Relaxed crystal structures

Sm2Ga2Se (R-3m), relaxed in r2SCAN:
{"group": "R-3m", "cell": {"a": 4.173, "c": 23.351}, "sites": [["Sm", "6c", 0, 0, 0.4098], ["Ga", "6c", 0, 0, 0.1788], ["Se", "3a", 0, 0, 0]]}

Sm2CoGa8 (P4/mmm), relaxed in PBEsol:
{"group": "P4/mmm", "cell": {"a": 4.211, "c": 11.081}, "sites": [["Sm", "2g", 0, 0, 0.3049], ["Co", "1a", 0, 0, 0], ["Ga", "2e", 0, 0.5, 0.5], ["Ga", "2h", 0.5, 0.5, 0.304], ["Ga", "4i", 0, 0.5, 0.1144]]}

Sm3Ru2Ga3 (Cmcm), relaxed in r2SCAN:
{"group": "Cmcm", "cell": {"a": 4.509, "b": 10.193, "c": 14.59}, "sites": [["Sm", "4c", 0, 0.0992, 0.25], ["Sm", "8f", 0, 0.4064, 0.1081], ["Ru", "8f", 0, 0.2873, 0.5821], ["Ga", "4c", 0, 0.7904, 0.25], ["Ga", "8f", 0, 0.1154, 0.0437]]}

Sm3Cu2Ga3 (Cmcm), relaxed in r2SCAN:
{"group": "Cmcm", "cell": {"a": 4.401, "b": 10.336, "c": 14.779}, "sites": [["Sm", "4c", 0, 0.1156, 0.25], ["Sm", "8f", 0, 0.3947, 0.1063], ["Cu", "8f", 0, 0.3059, 0.5994], ["Ga", "4c", 0, 0.8211, 0.25], ["Ga", "8f", 0, 0.1114, 0.04]]}

SmPtGa4 (Cmcm), relaxed in r2SCAN:
{"group": "Cmcm", "cell": {"a": 4.276, "b": 15.563, "c": 6.668}, "sites": [["Sm", "4c", 0, 0.379, 0.25], ["Pt", "4c", 0, 0.7199, 0.25], ["Ga", "4a", 0, 0, 0], ["Ga", "4c", 0, 0.5626, 0.25], ["Ga", "8f", 0, 0.1792, 0.0499]]}

Sm3Pd7Ga4 (C2/m), relaxed in r2SCAN:
{"group": "C2/m", "cell": {"a": 15.665, "b": 4.147, "c": 9.595, "beta": 125.24}, "sites": [["Sm", "2a", 0, 0, 0], ["Sm", "4i", 0.3268, 0, 0.3334], ["Pd", "2c", 0, 0, 0.5], ["Pd", "4i", 0.1617, 0, 0.423], ["Pd", "4i", 0.3082, 0, 0.9607], ["Pd", "4i", 0.4957, 0, 0.7161], ["Ga", "4i", 0.1144, 0, 0.8376], ["Ga", "4i", 0.3373, 0, 0.7259]]}

Sm3Pd7Ga4 (Immm), relaxed in r2SCAN:
{"group": "Immm", "cell": {"a": 4.095, "b": 9.332, "c": 13.477}, "sites": [["Sm", "2a", 0, 0, 0], ["Sm", "4i", 0, 0, 0.3134], ["Pd", "2d", 0.5, 0, 0.5], ["Pd", "4h", 0, 0.23, 0.5], ["Pd", "8l", 0, 0.341, 0.3057], ["Ga", "8l", 0, 0.2775, 0.1186]]}
